Relaxed surfaces of Hf3TiO8 (I-42m)

Miller indices refer to the conventional cell with roughly a = 5.0 Å, c = 10.5 Å. A slab's termination, or an adsorbate's site, needn't be the most stable one. Unless it was free, the lattice is the bulk crystal's, which may come from another functional.

A (001) slab (12 Hf, 32 O and 4 Ti atoms), relaxed in r2SCAN with the first 16 atoms held:
48
Lattice="5.0121 5.0121 0 -5.0121 5.0121 0 0 0 24.7247" pbc="T T F"
O 1.134 1.137 6.272
O -1.262 3.749 6.269
O 1.134 6.149 6.272
O -1.262 8.761 6.269
Ti -0.061 4.952 7.013
Ti 4.951 4.952 7.013
Hf 2.451 2.451 7.243
Hf 2.451 7.463 7.243
O 1.052 3.808 7.987
O -1.202 6.067 7.988
O 3.81 6.067 7.988
O 1.052 8.82 7.988
O 1.429 1.428 8.876
O -1.548 3.464 8.897
O 3.464 3.465 8.897
O 1.428 6.44 8.876
Hf 0.022 2.558 9.778
Hf -2.482 5.03 9.787
Hf 2.558 5.033 9.787
Hf 0.018 7.542 9.778
O -1.013 1.085 10.713
O -3.958 3.985 10.711
O 1.07 4.003 10.709
O -1.03 6.08 10.712
O -1.328 3.673 11.495
O 3.648 3.708 11.494
O -3.6 6.384 11.49
O 1.378 6.418 11.492
Hf 0.029 0.033 12.422
Ti -2.482 2.534 12.382
Ti 2.531 2.533 12.381
Hf 0.029 5.045 12.422
O 1.335 3.61 13.278
O -3.538 3.748 13.28
O 3.606 6.353 13.282
O -1.267 6.491 13.279
O -1.015 3.992 14.178
O 3.986 4.001 14.176
O -3.911 6.106 14.17
O 1.089 6.115 14.173
Hf -0.24 7.35 15.05
Hf 0.311 2.752 15.051
Hf -2.68 4.776 15.05
Hf 2.75 5.327 15.053
O -1.091 1.621 15.974
O 1.614 3.926 15.972
O -1.546 6.18 15.971
O 1.166 8.479 15.973

A (001) slab (12 Hf, 32 O and 4 Ti atoms), relaxed in r2SCAN with the first 16 atoms held:
48
Lattice="5.0121 5.0121 0 -5.0121 5.0121 0 0 0 24.7247" pbc="T T F"
O -1.145 1.551 6.27
O 1.548 3.87 6.271
O -1.557 6.141 6.27
O 1.132 8.463 6.269
Hf 0.248 2.697 7.198
Hf -2.708 4.751 7.197
Hf 2.697 5.26 7.198
Hf -0.261 7.317 7.197
O -1.067 3.936 8.089
O 3.936 3.944 8.09
O -3.946 6.07 8.089
O 1.057 6.079 8.088
O 1.306 3.582 8.943
O -3.586 3.702 8.942
O 3.579 6.316 8.943
O -1.313 6.436 8.943
Hf 0 0 9.821
Ti 2.5 2.5 9.837
Hf 0 5.013 9.82
Ti 2.5 7.512 9.837
O -3.622 6.354 10.729
O 1.35 6.394 10.728
O -1.367 3.634 10.751
O 3.617 3.66 10.752
O 1.025 3.97 11.53
O -1.052 6.033 11.527
O 3.971 6.048 11.525
O 1.009 8.972 11.53
Hf -2.498 4.986 12.443
Hf 2.545 4.975 12.445
Hf -0.036 2.542 12.456
Hf -0.025 7.524 12.454
O 1.322 1.33 13.328
O -1.673 3.352 13.331
O 1.334 6.329 13.328
O -1.663 8.355 13.331
O 0.872 3.637 14.292
O -1.369 5.893 14.285
O 3.648 5.892 14.284
O 0.874 8.645 14.292
Hf 2.292 2.292 15.001
Hf 2.294 7.302 15.001
Ti -0.232 4.784 15.26
Ti -0.228 9.793 15.259
O -1.433 3.58 15.995
O 3.579 3.582 15.995
O -4.031 5.991 15.963
O 0.979 5.993 15.964

A (001) slab with H2O added as an adsorbate (2 H, 12 Hf, 33 O and 4 Ti atoms), relaxed in r2SCAN with the first 16 atoms held:
51
Lattice="5.0121 5.0121 0 -5.0121 5.0121 0 0 0 24.7247" pbc="T T F"
O 1.134 1.137 6.272
O -1.262 3.749 6.269
O 1.134 6.149 6.272
O -1.262 8.761 6.269
Ti -0.061 4.952 7.013
Ti 4.951 4.952 7.013
Hf 2.451 2.451 7.243
Hf 2.451 7.463 7.243
O 1.052 3.808 7.987
O -1.202 6.067 7.988
O 3.81 6.067 7.988
O 1.052 8.82 7.988
O 1.429 1.428 8.876
O -1.548 3.464 8.897
O 3.464 3.465 8.897
O 1.428 6.44 8.876
Hf 0.026 2.553 9.789
Hf 2.542 5.044 9.791
Hf -2.451 5.053 9.772
Hf 0.02 7.557 9.787
O -0.98 1.042 10.697
O -3.919 3.991 10.685
O -0.975 6.045 10.721
O 1.102 3.965 10.754
O -3.559 6.407 11.428
O 1.447 6.37 11.429
O -1.294 3.627 11.541
O -1.294 8.652 11.542
Hf 0.046 5.015 12.445
Hf -4.89 5.055 12.371
Ti -2.468 7.523 12.419
Ti 2.528 7.482 12.396
O -3.59 3.671 13.232
O -1.246 1.394 13.301
O -1.3 6.42 13.325
O 1.51 3.709 13.399
O -3.818 6.142 13.975
O 1.288 6.269 13.962
O -0.895 4.078 14.226
O -0.913 9.031 14.236
Hf 2.726 5.254 14.909
Hf 0.209 2.56 15.041
Hf 0.415 7.779 15.007
Hf -2.231 5.396 15.116
O -1.242 1.522 15.933
O -3.297 3.889 15.932
O -0.67 6.418 16.007
O 1.214 4.335 16.067
H 0.54 5.036 16.246
O 1.691 1.803 16.322
H 2.104 2.302 17.029

A (001) slab with H2O added as an adsorbate (2 H, 12 Hf, 33 O and 4 Ti atoms), relaxed in r2SCAN with the first 16 atoms held:
51
Lattice="5.0121 5.0121 0 -5.0121 5.0121 0 0 0 24.7247" pbc="T T F"
O -1.145 1.551 6.27
O 1.548 3.87 6.271
O -1.557 6.141 6.27
O 1.132 8.463 6.269
Hf 0.248 2.697 7.198
Hf -2.708 4.751 7.197
Hf 2.697 5.26 7.198
Hf -0.261 7.317 7.197
O -1.067 3.936 8.089
O 3.936 3.944 8.09
O -3.946 6.07 8.089
O 1.057 6.079 8.088
O 1.306 3.582 8.943
O -3.586 3.702 8.942
O 3.579 6.316 8.943
O -1.313 6.436 8.943
Hf 0.001 0.012 9.824
Ti -2.479 2.516 9.837
Hf 0.004 5.029 9.824
Ti -2.483 7.534 9.837
O -3.551 6.295 10.676
O 1.426 6.34 10.693
O -1.452 3.754 10.782
O 3.532 3.773 10.766
O -1.051 1.192 11.475
O -1.05 6.19 11.506
O 0.93 4.016 11.572
O 0.909 9.014 11.591
Hf 2.439 5.184 12.344
Hf -2.59 5.176 12.351
Hf -0.22 2.692 12.565
Hf -0.193 7.667 12.6
O 1.245 1.478 13.306
O 1.273 6.486 13.347
O -1.807 3.619 13.408
O 3.222 3.629 13.393
O -1.414 6.216 14.177
O 3.642 6.181 14.162
O 0.703 3.733 14.334
O 0.707 8.732 14.427
Hf 2.167 2.486 14.984
Hf 2.216 7.436 15.084
Ti -0.402 4.98 15.179
Ti 4.64 4.98 15.215
O 0.768 6.137 15.944
O 0.844 1.172 15.964
O -1.617 3.922 16.011
O 3.371 3.868 16.029
O 3.145 6.481 16.939
H 2.961 5.534 17.091
H -0.95 1.684 17.173

A (001) slab with H2O added as an adsorbate (2 H, 12 Hf, 33 O and 4 Ti atoms), relaxed in r2SCAN with the first 16 atoms held:
51
Lattice="5.0121 5.0121 0 -5.0121 5.0121 0 0 0 24.7247" pbc="T T F"
O 1.134 1.137 6.272
O -1.262 3.749 6.269
O 1.134 6.149 6.272
O -1.262 8.761 6.269
Ti -0.061 4.952 7.013
Ti 4.951 4.952 7.013
Hf 2.451 2.451 7.243
Hf 2.451 7.463 7.243
O 1.052 3.808 7.987
O -1.202 6.067 7.988
O 3.81 6.067 7.988
O 1.052 8.82 7.988
O 1.429 1.428 8.876
O -1.548 3.464 8.897
O 3.464 3.465 8.897
O 1.428 6.44 8.876
Hf 0.011 2.555 9.778
Hf -2.471 5.049 9.787
Hf 2.564 5.056 9.782
Hf 0.01 7.551 9.778
O -0.937 1.011 10.712
O -3.895 3.935 10.71
O 1.127 3.954 10.695
O -0.955 6.021 10.715
O -1.232 3.575 11.51
O -3.495 6.299 11.481
O 1.5 6.336 11.468
O -1.256 8.611 11.524
Ti -2.385 2.436 12.407
Hf -4.889 4.961 12.422
Hf 0.14 4.973 12.4
Ti -2.379 7.436 12.409
O -1.266 1.282 13.317
O 1.467 3.568 13.26
O -3.444 3.667 13.289
O -1.15 6.406 13.323
O -3.762 6.081 14.083
O 1.25 6.076 14.082
O -0.885 3.941 14.152
O -0.896 8.95 14.246
Hf 0.387 2.65 15
Hf -2.481 4.843 14.992
Hf 2.819 5.243 15.088
Hf 0.005 7.326 15.068
O -0.946 1.516 15.988
O 1.685 3.767 15.968
O -1.357 6.191 15.981
O 1.366 8.622 15.989
O 1.406 6.247 16.768
H 1.735 7.059 17.192
H 1.056 5.593 17.384

A (001) slab with H2O added as an adsorbate (2 H, 12 Hf, 33 O and 4 Ti atoms), relaxed in r2SCAN with the first 16 atoms held:
51
Lattice="5.0121 5.0121 0 -5.0121 5.0121 0 0 0 24.7247" pbc="T T F"
O -1.145 1.551 6.27
O 1.548 3.87 6.271
O -1.557 6.141 6.27
O 1.132 8.463 6.269
Hf 0.248 2.697 7.198
Hf -2.708 4.751 7.197
Hf 2.697 5.26 7.198
Hf -0.261 7.317 7.197
O -1.067 3.936 8.089
O 3.936 3.944 8.09
O -3.946 6.07 8.089
O 1.057 6.079 8.088
O 1.306 3.582 8.943
O -3.586 3.702 8.942
O 3.579 6.316 8.943
O -1.313 6.436 8.943
Ti -2.494 2.525 9.833
Ti 2.511 2.529 9.838
Hf -4.997 5.013 9.827
Hf 0.009 5.012 9.822
O 1.321 1.426 10.695
O 1.275 6.473 10.67
O -1.247 3.534 10.764
O -1.268 8.57 10.785
O -3.844 3.961 11.515
O 1.183 3.957 11.481
O -1.014 5.913 11.595
O 4.012 5.933 11.572
Hf 0.162 2.435 12.348
Hf 0.162 7.425 12.352
Hf -2.347 4.797 12.6
Hf 2.689 4.785 12.562
O 1.479 6.247 13.284
O -3.546 6.262 13.348
O -1.435 3.167 13.359
O -1.433 8.174 13.4
O 1.113 3.621 14.171
O 1.148 8.602 14.197
O 3.724 5.677 14.351
O -1.287 5.664 14.457
Hf -2.579 7.197 15.026
Hf 2.458 7.166 14.982
Ti -0.047 9.619 15.224
Ti -0.024 4.591 15.318
O -1.246 3.348 16.027
O -3.911 5.804 15.991
O 1.136 5.903 15.961
O -1.14 8.403 16.047
O 1.349 3.269 16.821
H 0.874 2.568 17.293
H 2.055 3.669 17.348

A (001) slab with H2O added as an adsorbate (2 H, 12 Hf, 33 O and 4 Ti atoms), relaxed in r2SCAN with the first 16 atoms held:
51
Lattice="5.0121 5.0121 0 -5.0121 5.0121 0 0 0 24.7247" pbc="T T F"
O 1.134 1.137 6.272
O -1.262 3.749 6.269
O 1.134 6.149 6.272
O -1.262 8.761 6.269
Ti -0.061 4.952 7.013
Ti 4.951 4.952 7.013
Hf 2.451 2.451 7.243
Hf 2.451 7.463 7.243
O 1.052 3.808 7.987
O -1.202 6.067 7.988
O 3.81 6.067 7.988
O 1.052 8.82 7.988
O 1.429 1.428 8.876
O -1.548 3.464 8.897
O 3.464 3.465 8.897
O 1.428 6.44 8.876
Hf 0.052 2.569 9.779
Hf -2.469 5.022 9.78
Hf 2.558 5.023 9.779
Hf 0.044 7.56 9.784
O -1.071 1.151 10.693
O -4.022 4.08 10.712
O 0.993 4.097 10.709
O -1.09 6.153 10.707
O 1.305 1.529 11.471
O -1.443 3.794 11.529
O 3.547 3.815 11.514
O 1.267 6.558 11.486
Hf -0.06 0.171 12.399
Ti -2.611 2.664 12.414
Ti 2.412 2.659 12.41
Hf -0.072 5.166 12.423
O -1.47 1.494 13.258
O 1.263 3.784 13.319
O -3.636 3.901 13.324
O -1.367 6.609 13.289
O 1.042 1.285 14.083
O 1.047 6.298 14.085
O -1.098 4.145 14.248
O 3.918 4.157 14.157
Hf 2.628 5.433 15.001
Hf -0.2 7.571 14.996
Hf 0.208 2.853 15.091
Hf -2.73 5.041 15.068
O -1.271 1.724 15.967
O 1.488 4.105 15.99
O -1.428 6.402 15.992
O 1.157 8.687 15.981
O 1.215 1.435 16.773
H -2.967 6.766 17.173
H 0.572 1.096 17.407

A (001) slab with H2O added as an adsorbate (2 H, 12 Hf, 33 O and 4 Ti atoms), relaxed in r2SCAN with the first 16 atoms held:
51
Lattice="5.0121 5.0121 0 -5.0121 5.0121 0 0 0 24.7247" pbc="T T F"
O 1.134 1.137 6.272
O -1.262 3.749 6.269
O 1.134 6.149 6.272
O -1.262 8.761 6.269
Ti -0.061 4.952 7.013
Ti 4.951 4.952 7.013
Hf 2.451 2.451 7.243
Hf 2.451 7.463 7.243
O 1.052 3.808 7.987
O -1.202 6.067 7.988
O 3.81 6.067 7.988
O 1.052 8.82 7.988
O 1.429 1.428 8.876
O -1.548 3.464 8.897
O 3.464 3.465 8.897
O 1.428 6.44 8.876
Hf 0.022 2.576 9.759
Hf -2.447 5.061 9.797
Hf 2.587 5.07 9.803
Hf 0.022 7.575 9.762
O -0.89 1.026 10.703
O -3.868 3.931 10.722
O 1.16 3.934 10.716
O -0.901 6.019 10.682
O -1.233 3.597 11.464
O -3.436 6.279 11.537
O 1.556 6.306 11.521
O -1.25 8.645 11.472
Ti -2.346 2.473 12.414
Hf -4.86 4.969 12.425
Hf 0.13 4.96 12.393
Ti -2.352 7.495 12.404
O -1.269 1.269 13.314
O 1.4 3.497 13.303
O -3.489 3.612 13.315
O -1.172 6.377 13.254
O -0.987 3.864 14.068
O -0.99 8.862 14.08
O 1.165 5.974 14.161
O -3.835 5.978 14.254
Hf 0.275 2.611 15.039
Hf 2.761 5.09 15.006
Hf -0.11 7.28 14.994
Hf -2.539 4.682 15.107
O -1.093 1.313 16.012
O 1.64 3.723 15.968
O -1.41 6.164 15.961
O 1.214 8.41 15.99
O -1.13 3.643 16.742
H -1.379 2.732 17.03
H -0.735 4.193 17.425

A (001) slab with H2O added as an adsorbate (2 H, 12 Hf, 33 O and 4 Ti atoms), relaxed in r2SCAN with the first 16 atoms held:
51
Lattice="5.0121 5.0121 0 -5.0121 5.0121 0 0 0 24.7247" pbc="T T F"
O -1.145 1.551 6.27
O 1.548 3.87 6.271
O -1.557 6.141 6.27
O 1.132 8.463 6.269
Hf 0.248 2.697 7.198
Hf -2.708 4.751 7.197
Hf 2.697 5.26 7.198
Hf -0.261 7.317 7.197
O -1.067 3.936 8.089
O 3.936 3.944 8.09
O -3.946 6.07 8.089
O 1.057 6.079 8.088
O 1.306 3.582 8.943
O -3.586 3.702 8.942
O 3.579 6.316 8.943
O -1.313 6.436 8.943
Ti -2.483 2.542 9.84
Ti 2.52 2.549 9.837
Hf -4.977 5.024 9.828
Hf 0.013 5.012 9.821
O 1.268 6.486 10.637
O 1.34 1.433 10.682
O -1.183 3.486 10.782
O -1.204 8.541 10.801
O 1.26 3.939 11.42
O -3.754 3.965 11.503
O -0.988 5.87 11.634
O 4.054 5.907 11.6
Hf 0.201 2.438 12.312
Hf 0.194 7.442 12.313
Hf 2.73 4.714 12.568
Hf -2.308 4.791 12.697
O 1.533 6.239 13.21
O -3.543 6.271 13.374
O -1.382 8.129 13.424
O -1.332 3.149 13.455
O 1.225 3.723 14.049
O 1.159 8.547 14.11
O 3.732 5.631 14.418
O -1.31 5.588 14.544
Hf 2.41 7.076 14.892
Hf -2.624 7.178 15.095
Ti -0.061 9.482 15.223
Ti 0.085 4.53 15.309
O 1.103 5.88 15.892
O -3.818 5.504 16.018
O -1.117 8.255 16.038
O -1.643 3.478 16.17
O 0.979 3.116 16.427
H -2.298 4.176 16.377
H 0.492 2.553 17.034

A (001) slab with NH3 added as an adsorbate (3 H, 12 Hf, 1 N, 32 O and 4 Ti atoms), relaxed in r2SCAN with the first 16 atoms held:
52
Lattice="5.0121 5.0121 0 -5.0121 5.0121 0 0 0 24.7247" pbc="T T F"
O 1.134 1.137 6.272
O -1.262 3.749 6.269
O 1.134 6.149 6.272
O -1.262 8.761 6.269
Ti -0.061 4.952 7.013
Ti 4.951 4.952 7.013
Hf 2.451 2.451 7.243
Hf 2.451 7.463 7.243
O 1.052 3.808 7.987
O -1.202 6.067 7.988
O 3.81 6.067 7.988
O 1.052 8.82 7.988
O 1.429 1.428 8.876
O -1.548 3.464 8.897
O 3.464 3.465 8.897
O 1.428 6.44 8.876
Hf -2.449 5.035 9.749
Hf 0.06 2.588 9.81
Hf 2.575 5.035 9.753
Hf 0.053 7.583 9.803
O -1.053 1.122 10.685
O -3.98 4.108 10.702
O 1.044 4.121 10.721
O -1.06 6.126 10.689
O 1.279 1.588 11.494
O -1.349 3.731 11.504
O 3.631 3.745 11.528
O 1.258 6.612 11.513
Hf -0.038 0.148 12.4
Ti -2.573 2.683 12.415
Ti 2.436 2.662 12.446
Hf -0.04 5.175 12.406
O 3.491 6.413 13.243
O -3.55 3.972 13.281
O -1.467 6.457 13.267
O 1.406 3.92 13.361
O 1.01 1.375 14.081
O -1.034 4.097 14.16
O 4.005 4.08 14.219
O 1.034 6.382 14.166
Hf -2.574 5.211 14.921
Hf 2.62 5.336 14.949
Hf 0.155 2.851 15.106
Hf -0.012 7.652 15.26
O -1.263 1.661 15.949
O -3.739 4.041 15.991
O 1.424 4.073 16.038
O -1.555 6.561 15.971
N 0.897 6.706 17.248
H 0.861 5.688 17.3
H 1.855 7.016 17.398
H 0.326 7.077 17.999

A (001) slab with NH3 added as an adsorbate (3 H, 12 Hf, 1 N, 32 O and 4 Ti atoms), relaxed in r2SCAN with the first 16 atoms held:
52
Lattice="5.0121 5.0121 0 -5.0121 5.0121 0 0 0 24.7247" pbc="T T F"
O -1.145 1.551 6.27
O 1.548 3.87 6.271
O -1.557 6.141 6.27
O 1.132 8.463 6.269
Hf 0.248 2.697 7.198
Hf -2.708 4.751 7.197
Hf 2.697 5.26 7.198
Hf -0.261 7.317 7.197
O -1.067 3.936 8.089
O 3.936 3.944 8.09
O -3.946 6.07 8.089
O 1.057 6.079 8.088
O 1.306 3.582 8.943
O -3.586 3.702 8.942
O 3.579 6.316 8.943
O -1.313 6.436 8.943
Ti 2.497 2.508 9.834
Hf -5.002 5.014 9.825
Hf 0.007 5.007 9.825
Ti 2.5 7.522 9.837
O -1.436 3.723 10.689
O 3.553 3.753 10.672
O -3.533 6.276 10.759
O 1.447 6.307 10.776
O 1.051 3.869 11.523
O 1.048 8.884 11.527
O -0.912 1.045 11.569
O -0.921 6.037 11.562
Hf -2.421 4.888 12.358
Hf 2.598 4.884 12.353
Hf 0.215 2.352 12.595
Hf 0.212 7.355 12.562
O -1.257 3.556 13.328
O -3.148 6.495 13.338
O -1.244 8.571 13.276
O 1.86 6.498 13.375
O 1.393 3.937 14.227
O -3.602 3.931 14.302
O -0.623 1.29 14.438
O -0.662 6.316 14.354
Hf -2.129 2.547 14.992
Hf -2.175 7.62 14.98
Ti 0.373 5.099 15.271
Ti -4.566 5.026 15.427
O -0.878 3.935 15.995
O 1.592 6.273 16.044
O -3.387 6.4 16.022
O -0.989 8.946 15.967
N -3.65 4.064 17.263
H 1.193 8.074 17.339
H -2.655 4.268 17.352
H -4.128 4.515 18.036

A (001) slab with NH3 added as an adsorbate (3 H, 12 Hf, 1 N, 32 O and 4 Ti atoms), relaxed in r2SCAN with the first 16 atoms held:
52
Lattice="5.0121 5.0121 0 -5.0121 5.0121 0 0 0 24.7247" pbc="T T F"
O -1.145 1.551 6.27
O 1.548 3.87 6.271
O -1.557 6.141 6.27
O 1.132 8.463 6.269
Hf 0.248 2.697 7.198
Hf -2.708 4.751 7.197
Hf 2.697 5.26 7.198
Hf -0.261 7.317 7.197
O -1.067 3.936 8.089
O 3.936 3.944 8.09
O -3.946 6.07 8.089
O 1.057 6.079 8.088
O 1.306 3.582 8.943
O -3.586 3.702 8.942
O 3.579 6.316 8.943
O -1.313 6.436 8.943
Ti -2.496 2.524 9.834
Ti 2.511 2.526 9.836
Hf -4.999 5.013 9.824
Hf 0.006 5.012 9.825
O 1.325 1.423 10.7
O 1.281 6.467 10.678
O -1.261 3.543 10.765
O -1.283 8.583 10.782
O -3.858 3.961 11.502
O 1.169 3.962 11.493
O -1.024 5.928 11.584
O 4.006 5.948 11.569
Hf 0.162 2.433 12.355
Hf 0.155 7.43 12.356
Hf -2.369 4.815 12.587
Hf 2.688 4.794 12.557
O 1.466 6.242 13.305
O -1.401 3.219 13.385
O -3.564 6.267 13.356
O -1.413 8.217 13.402
O 1.146 3.62 14.204
O 1.187 8.592 14.151
O 3.719 5.71 14.348
O -1.301 5.722 14.399
Hf 2.462 7.169 14.983
Hf -2.592 7.227 15.083
Ti -0.069 4.641 15.215
Ti -0.024 9.614 15.171
O -1.178 3.382 16.023
O -3.858 5.729 15.959
O 1.137 5.855 15.962
O -1.034 8.37 16.008
N 1.582 3.052 17.122
H 0.588 2.862 17.246
H 1.77 4.041 17.277
H 2.087 2.527 17.828

A (001) slab with NH3 added as an adsorbate (3 H, 12 Hf, 1 N, 32 O and 4 Ti atoms), relaxed in r2SCAN with the first 16 atoms held:
52
Lattice="5.0121 5.0121 0 -5.0121 5.0121 0 0 0 24.7247" pbc="T T F"
O -1.145 1.551 6.27
O 1.548 3.87 6.271
O -1.557 6.141 6.27
O 1.132 8.463 6.269
Hf 0.248 2.697 7.198
Hf -2.708 4.751 7.197
Hf 2.697 5.26 7.198
Hf -0.261 7.317 7.197
O -1.067 3.936 8.089
O 3.936 3.944 8.09
O -3.946 6.07 8.089
O 1.057 6.079 8.088
O 1.306 3.582 8.943
O -3.586 3.702 8.942
O 3.579 6.316 8.943
O -1.313 6.436 8.943
Hf 0.003 0.019 9.821
Ti -2.457 2.529 9.835
Hf 0.012 5.05 9.827
Ti -2.466 7.544 9.843
O -3.53 6.281 10.642
O 1.442 6.352 10.683
O -1.482 3.82 10.79
O 3.477 3.849 10.77
O -1.056 1.271 11.419
O -1.049 6.28 11.498
O 0.892 4.057 11.621
O 0.865 9.037 11.632
Hf -2.578 5.201 12.314
Hf 2.458 5.227 12.301
Hf -0.269 2.723 12.584
Hf -0.189 7.695 12.696
O 1.238 1.514 13.228
O -1.892 3.615 13.417
O 3.181 3.68 13.441
O 1.255 6.461 13.37
O -1.41 6.209 14.123
O 3.642 6.161 14.067
O 0.558 3.629 14.454
O 0.584 8.679 14.589
Hf 2.128 2.448 14.903
Hf 2.208 7.41 15.106
Ti -0.456 4.998 15.22
Ti 4.32 4.891 15.3
O -1.808 4.08 16.044
O -3.909 5.954 15.976
O 0.715 6.122 15.977
O 3.218 3.672 16.056
H -3.25 5.25 16.184
N 3.439 6.294 16.643
H -0.927 1.885 17.139
H 2.875 5.809 17.331

A (001) slab (12 Hf, 32 O and 4 Ti atoms), relaxed in r2SCAN with the first 16 atoms held:
48
Lattice="5.0121 5.0121 0 -5.0121 5.0121 0 0 0 24.7247" pbc="T T F"
O -1.145 1.551 6.27
O 1.548 3.87 6.271
O -1.557 6.141 6.27
O 1.132 8.463 6.269
Hf 0.248 2.697 7.198
Hf -2.708 4.751 7.197
Hf 2.697 5.26 7.198
Hf -0.261 7.317 7.197
O -1.067 3.936 8.089
O 3.936 3.944 8.09
O -3.946 6.07 8.089
O 1.057 6.079 8.088
O 1.306 3.582 8.943
O -3.586 3.702 8.942
O 3.579 6.316 8.943
O -1.313 6.436 8.943
Ti 2.499 2.506 9.834
Hf -0.003 5.004 9.822
Ti 2.5 7.519 9.832
Hf -0.002 10.017 9.826
O 1.308 1.413 10.702
O 1.277 6.453 10.689
O -1.307 3.565 10.764
O -1.331 8.604 10.767
O -3.911 3.95 11.533
O 1.113 3.964 11.526
O -1.041 5.946 11.55
O 3.985 5.958 11.556
Hf 0.128 2.421 12.383
Hf 0.126 7.412 12.384
Hf -2.367 4.807 12.539
Hf 2.667 4.804 12.537
O -3.561 6.25 13.32
O 1.46 6.247 13.312
O -1.485 3.187 13.358
O -1.484 8.192 13.358
O 1.083 3.575 14.264
O -1.279 5.71 14.335
O 3.734 5.706 14.339
O 1.084 8.587 14.267
Hf -2.577 7.174 15.009
Hf 2.436 7.173 15.007
Ti -0.082 4.639 15.268
Ti -0.079 9.651 15.273
O -1.252 3.411 16.01
O -3.904 5.879 15.967
O 1.105 5.879 15.962
O -1.251 8.424 16.011
